Relaxed structures: Fm-3m RbF(100) on I-42d MgSiAs2(001)

9 cells of RbF(100) on 4 of MgSiAs2(001), with [01-1] along [100]; the film is strained by −0.4% and −0.4% in the plane and +0.4% along its normal. The learned potential PET-MAD placed the film on the substrate, for up to three pairs of terminations. DFT then relaxed up to 6 Å on each side of the interface, with the rest of the substrate held and the rest of the film rigid, and the same atoms of each slab alone.

The interface (72 As, 63 F, 36 Mg, 63 Rb and 36 Si atoms), relaxed in r2SCAN+rVV10:
270
Lattice="11.8016 0 0 0 11.8016 0 0 0 57.6" pbc="T T F"
As 1.147 3.676 6.687
As 7.048 3.676 6.687
As 1.147 9.577 6.687
As 7.048 9.577 6.687
Mg 0.344 5.646 8.107
Mg 6.245 5.646 8.107
Mg 0.344 11.547 8.107
Mg 6.245 11.547 8.107
Si 2.47 3.303 8.384
Si 8.37 3.303 8.384
Si 2.47 9.204 8.384
Si 8.37 9.204 8.384
As 4.202 4.504 9.449
As 10.103 4.504 9.449
As 4.202 10.405 9.449
As 10.103 10.405 9.449
As 1.698 1.444 9.545
As 7.599 1.444 9.545
As 1.698 7.345 9.545
As 7.599 7.345 9.545
Mg 5.837 2.935 10.799
Mg 11.738 2.935 10.799
Mg 5.837 8.835 10.799
Mg 11.738 8.835 10.799
Si 2.97 0.004 10.916
Si 8.871 0.004 10.916
Si 2.97 5.905 10.916
Si 8.871 5.905 10.916
As 4.425 1.275 12.231
As 10.326 1.275 12.231
As 1.448 4.613 12.173
As 7.349 4.613 12.173
As 4.425 7.176 12.231
As 10.326 7.176 12.231
As 1.448 10.514 12.173
As 7.349 10.514 12.173
Si 0 0 13.532
Si 5.901 0 13.532
Mg 2.95 2.95 13.532
Mg 8.851 2.95 13.532
Si 0 5.901 13.532
Si 5.901 5.901 13.532
Mg 2.95 8.851 13.532
Mg 8.851 8.851 13.532
As 1.262 1.475 14.866
As 7.163 1.475 14.866
As 4.638 4.426 14.866
As 10.539 4.426 14.866
As 1.262 7.376 14.866
As 7.163 7.376 14.866
As 4.638 10.326 14.866
As 10.539 10.326 14.866
Mg 2.95 0 16.2
Mg 8.851 0 16.2
Si 0 2.95 16.2
Si 5.901 2.95 16.2
Mg 2.95 5.901 16.2
Mg 8.851 5.901 16.2
Si 0 8.851 16.2
Si 5.901 8.851 16.2
As 4.426 1.688 17.534
As 10.326 1.688 17.534
As 1.475 4.213 17.534
As 7.376 4.213 17.534
As 4.426 7.589 17.534
As 10.326 7.589 17.534
As 1.475 10.114 17.534
As 7.376 10.114 17.534
Mg 0 0 18.867
Mg 5.901 0 18.867
Si 2.95 2.95 18.867
Si 8.851 2.95 18.867
Mg 0 5.901 18.867
Mg 5.901 5.901 18.867
Si 2.95 8.851 18.867
Si 8.851 8.851 18.867
As 1.688 1.475 20.201
As 7.589 1.475 20.201
As 4.213 4.426 20.201
As 10.114 4.426 20.201
As 1.688 7.376 20.201
As 7.589 7.376 20.201
As 4.213 10.326 20.201
As 10.114 10.326 20.201
Si 2.95 0 21.535
Si 8.851 0 21.535
Mg 0 2.95 21.535
Mg 5.901 2.95 21.535
Si 2.95 5.901 21.535
Si 8.851 5.901 21.535
Mg 0 8.851 21.535
Mg 5.901 8.851 21.535
As 4.426 1.262 22.868
As 10.326 1.262 22.868
As 1.475 4.638 22.868
As 7.376 4.638 22.868
As 4.426 7.163 22.868
As 10.326 7.163 22.868
As 1.475 10.539 22.868
As 7.376 10.539 22.868
Si 0 0 24.202
Si 5.901 0 24.202
Mg 2.95 2.95 24.202
Mg 8.851 2.95 24.202
Si 0 5.901 24.202
Si 5.901 5.901 24.202
Mg 2.95 8.851 24.202
Mg 8.851 8.851 24.202
As 1.264 1.471 25.482
As 10.453 4.472 25.548
As 1.255 7.398 25.476
As 7.184 1.471 25.563
As 4.64 4.435 25.579
As 7.216 7.343 25.561
As 4.646 10.34 25.577
As 10.476 10.37 25.557
Si 11.712 2.882 26.742
Si 11.752 8.818 26.795
Mg 2.995 0.117 26.916
Si 5.93 2.946 26.907
Mg 2.977 6.021 26.86
Si 5.967 8.844 26.863
Mg 8.83 0.047 27.031
Mg 8.893 5.975 27.115
As 1.389 4.229 27.9
As 1.409 10.169 28.022
As 10.415 1.715 28.34
As 7.302 4.254 28.348
As 4.472 7.662 28.288
As 7.382 10.074 28.331
As 4.503 1.723 28.389
As 10.562 7.563 28.403
Si 3.099 3.442 29.198
Si 3.159 9.36 29.279
Si 9.304 3.534 29.373
Si 9.37 9.346 29.391
Mg 5.447 5.615 29.689
Mg 5.558 11.36 29.733
Mg 11.683 11.457 29.681
Mg 0.454 5.523 29.938
As 3.192 4.963 30.827
As 9.868 5.043 30.85
As 3.406 10.709 30.987
As 9.811 10.551 31.168
Rb 8.24 8.16 33.949
Rb 0.381 0.306 34.025
Rb 8.227 0.329 34.046
Rb 0.366 4.211 34.004
Rb 8.252 4.223 34.017
F 2.323 6.206 34.003
F 6.263 6.196 33.966
Rb 0.366 8.192 33.978
Rb 4.303 8.186 33.953
Rb 4.316 0.322 34.104
F 10.218 2.249 34.118
F 2.334 2.257 34.115
F 6.271 2.272 34.075
Rb 4.308 4.213 34.093
F 10.229 6.212 34.074
F 2.344 10.149 34.076
F 6.282 10.143 34.075
F 10.188 10.151 34.07
F 0.371 0.288 36.812
F 4.309 0.301 36.846
F 8.234 0.299 36.829
Rb 6.279 2.269 36.844
Rb 10.209 2.267 36.841
F 0.375 4.237 36.809
F 4.306 4.239 36.843
F 8.233 4.239 36.811
Rb 2.33 6.207 36.799
Rb 6.275 6.208 36.792
Rb 10.209 6.202 36.818
F 0.371 8.173 36.791
F 4.305 8.159 36.781
F 8.237 8.159 36.782
Rb 2.341 10.127 36.831
Rb 6.276 10.122 36.823
Rb 10.197 10.129 36.825
Rb 2.327 2.266 36.85
Rb 0.371 0.296 39.622
Rb 4.305 0.296 39.622
Rb 8.239 0.296 39.622
F 2.338 2.263 39.622
F 6.272 2.263 39.622
F 10.206 2.263 39.622
Rb 0.371 4.23 39.622
Rb 4.305 4.23 39.622
Rb 8.239 4.23 39.622
F 2.338 6.197 39.622
F 6.272 6.197 39.622
F 10.206 6.197 39.622
Rb 0.371 8.164 39.622
Rb 4.305 8.164 39.622
Rb 8.239 8.164 39.622
F 2.338 10.131 39.622
F 6.272 10.131 39.622
F 10.206 10.131 39.622
F 0.371 0.296 42.428
F 4.305 0.296 42.428
F 8.239 0.296 42.428
Rb 2.338 2.263 42.428
Rb 6.272 2.263 42.428
Rb 10.206 2.263 42.428
F 0.371 4.23 42.428
F 4.305 4.23 42.428
F 8.239 4.23 42.428
Rb 2.338 6.197 42.428
Rb 6.272 6.197 42.428
Rb 10.206 6.197 42.428
F 0.371 8.164 42.428
F 4.305 8.164 42.428
F 8.239 8.164 42.428
Rb 2.338 10.131 42.428
Rb 6.272 10.131 42.428
Rb 10.206 10.131 42.428
Rb 0.371 0.296 45.235
Rb 4.305 0.296 45.235
Rb 8.239 0.296 45.235
F 2.338 2.263 45.235
F 6.272 2.263 45.235
F 10.206 2.263 45.235
Rb 0.371 4.23 45.235
Rb 4.305 4.23 45.235
Rb 8.239 4.23 45.235
F 2.338 6.197 45.235
F 6.272 6.197 45.235
F 10.206 6.197 45.235
Rb 0.371 8.164 45.235
Rb 4.305 8.164 45.235
Rb 8.239 8.164 45.235
F 2.338 10.131 45.235
F 6.272 10.131 45.235
F 10.206 10.131 45.235
Rb 2.347 2.271 48.036
Rb 6.281 2.271 48.036
Rb 10.214 2.271 48.036
Rb 2.347 6.205 48.036
Rb 6.281 6.205 48.036
Rb 10.214 6.205 48.036
Rb 2.347 10.139 48.036
Rb 6.281 10.139 48.036
Rb 10.214 10.139 48.036
F 0.374 0.303 48.069
F 4.308 0.303 48.069
F 8.242 0.303 48.069
F 0.374 4.237 48.069
F 4.308 4.237 48.069
F 8.242 4.237 48.069
F 0.374 8.171 48.069
F 4.308 8.171 48.069
F 8.242 8.171 48.069
F 2.338 2.264 50.797
F 6.272 2.264 50.797
F 10.206 2.264 50.797
F 2.338 6.198 50.797
F 6.272 6.198 50.797
F 10.206 6.198 50.797
F 2.338 10.132 50.797
F 6.272 10.132 50.797
F 10.206 10.132 50.797
Rb 0.371 0.298 50.853
Rb 4.305 0.298 50.853
Rb 8.239 0.298 50.853
Rb 0.371 4.232 50.853
Rb 4.305 4.232 50.853
Rb 8.239 4.232 50.853
Rb 0.371 8.165 50.853
Rb 4.305 8.165 50.853
Rb 8.239 8.165 50.853

The strained slab of Fm-3m RbF(100) alone (63 F and 63 Rb atoms), relaxed in r2SCAN+rVV10:
126
Lattice="11.8016 0 0 0 11.8016 0 0 0 30.24" pbc="T T F"
Rb 0.371 0.287 6.695
Rb 4.305 0.287 6.695
Rb 8.239 0.287 6.695
Rb 0.371 4.221 6.695
Rb 4.305 4.221 6.695
Rb 8.239 4.221 6.695
Rb 0.371 8.155 6.695
Rb 4.305 8.155 6.695
Rb 8.239 8.155 6.695
F 2.337 2.254 6.75
F 6.271 2.254 6.75
F 10.205 2.254 6.75
F 2.337 6.188 6.75
F 6.271 6.188 6.75
F 10.205 6.188 6.75
F 2.337 10.122 6.75
F 6.271 10.122 6.75
F 10.205 10.122 6.75
F 0.37 0.288 9.484
F 4.304 0.288 9.484
F 8.238 0.288 9.484
Rb 2.338 2.254 9.514
Rb 6.272 2.254 9.514
Rb 10.206 2.254 9.514
F 0.37 4.222 9.484
F 4.304 4.222 9.484
F 8.238 4.222 9.484
Rb 2.338 6.188 9.514
Rb 6.272 6.188 9.514
Rb 10.206 6.188 9.514
F 0.37 8.156 9.484
F 4.304 8.156 9.484
F 8.238 8.156 9.484
Rb 2.338 10.122 9.514
Rb 6.272 10.122 9.514
Rb 10.206 10.122 9.514
Rb 0.371 0.286 12.315
Rb 4.305 0.286 12.315
Rb 8.239 0.286 12.315
F 2.338 2.253 12.315
F 6.272 2.253 12.315
F 10.206 2.253 12.315
Rb 0.371 4.22 12.315
Rb 4.305 4.22 12.315
Rb 8.239 4.22 12.315
F 2.338 6.187 12.315
F 6.272 6.187 12.315
F 10.206 6.187 12.315
Rb 0.371 8.154 12.315
Rb 4.305 8.154 12.315
Rb 8.239 8.154 12.315
F 2.338 10.121 12.315
F 6.272 10.121 12.315
F 10.206 10.121 12.315
F 0.371 0.286 15.121
F 4.305 0.286 15.121
F 8.239 0.286 15.121
Rb 2.338 2.253 15.121
Rb 6.272 2.253 15.121
Rb 10.206 2.253 15.121
F 0.371 4.22 15.121
F 4.305 4.22 15.121
F 8.239 4.22 15.121
Rb 2.338 6.187 15.121
Rb 6.272 6.187 15.121
Rb 10.206 6.187 15.121
F 0.371 8.154 15.121
F 4.305 8.154 15.121
F 8.239 8.154 15.121
Rb 2.338 10.121 15.121
Rb 6.272 10.121 15.121
Rb 10.206 10.121 15.121
Rb 0.371 0.286 17.928
Rb 4.305 0.286 17.928
Rb 8.239 0.286 17.928
F 2.338 2.253 17.928
F 6.272 2.253 17.928
F 10.206 2.253 17.928
Rb 0.371 4.22 17.928
Rb 4.305 4.22 17.928
Rb 8.239 4.22 17.928
F 2.338 6.187 17.928
F 6.272 6.187 17.928
F 10.206 6.187 17.928
Rb 0.371 8.154 17.928
Rb 4.305 8.154 17.928
Rb 8.239 8.154 17.928
F 2.338 10.121 17.928
F 6.272 10.121 17.928
F 10.206 10.121 17.928
Rb 2.347 2.261 20.729
Rb 6.281 2.261 20.729
Rb 10.214 2.261 20.729
Rb 2.347 6.195 20.729
Rb 6.281 6.195 20.729
Rb 10.214 6.195 20.729
Rb 2.347 10.129 20.729
Rb 6.281 10.129 20.729
Rb 10.214 10.129 20.729
F 0.374 0.293 20.762
F 4.308 0.293 20.762
F 8.242 0.293 20.762
F 0.374 4.227 20.762
F 4.308 4.227 20.762
F 8.242 4.227 20.762
F 0.374 8.161 20.762
F 4.308 8.161 20.762
F 8.242 8.161 20.762
Rb 0.371 0.288 23.546
Rb 4.305 0.288 23.546
Rb 8.239 0.288 23.546
F 2.338 2.254 23.49
F 6.272 2.254 23.49
F 10.206 2.254 23.49
Rb 0.371 4.222 23.546
Rb 4.305 4.222 23.546
Rb 8.239 4.222 23.546
F 2.338 6.188 23.49
F 6.272 6.188 23.49
F 10.206 6.188 23.49
Rb 0.371 8.155 23.546
Rb 4.305 8.155 23.546
Rb 8.239 8.155 23.546
F 2.338 10.122 23.49
F 6.272 10.122 23.49
F 10.206 10.122 23.49
